Relaxed crystal structures

Ca2ZnWO6 (P21/c), relaxed in r2SCAN+U:
{"group": "P2_1/c", "cell": {"a": 5.41, "b": 5.596, "c": 9.385, "beta": 124.85}, "sites": [["Ca", "4e", 0.2341, 0.0554, 0.7474], ["Zn", "2a", 0, 0, 0], ["W", "2d", 0.5, 0, 0.5], ["O", "4e", 0.167, 0.1908, 0.4545], ["O", "4e", 0.2611, 0.7165, 0.4477], ["O", "4e", 0.3547, 0.0312, 0.2604]]}

GdWO4Cl (C2/m), relaxed in r2SCAN+U:
{"group": "C2/m", "cell": {"a": 10.365, "b": 7.339, "c": 6.922, "beta": 107.38}, "sites": [["Gd", "4i", 0.2229, 0, 0.1152], ["W", "4i", 0.3633, 0, 0.7333], ["O", "4i", 0.297, 0, 0.468], ["O", "4i", 0.4581, 0, 0.1963], ["O", "8j", 0.1989, 0.3115, 0.1553], ["Cl", "4i", 0.0104, 0, 0.7641]]}

Ca2MnWO6 (P21/c), relaxed in r2SCAN+U:
{"group": "P2_1/c", "cell": {"a": 5.446, "b": 5.668, "c": 9.487, "beta": 124.69}, "sites": [["Ca", "4e", 0.2319, 0.0572, 0.7468], ["Mn", "2a", 0, 0, 0], ["W", "2d", 0.5, 0, 0.5], ["O", "4e", 0.1656, 0.1862, 0.4521], ["O", "4e", 0.2611, 0.7186, 0.4415], ["O", "4e", 0.3673, 0.0386, 0.2651]]}
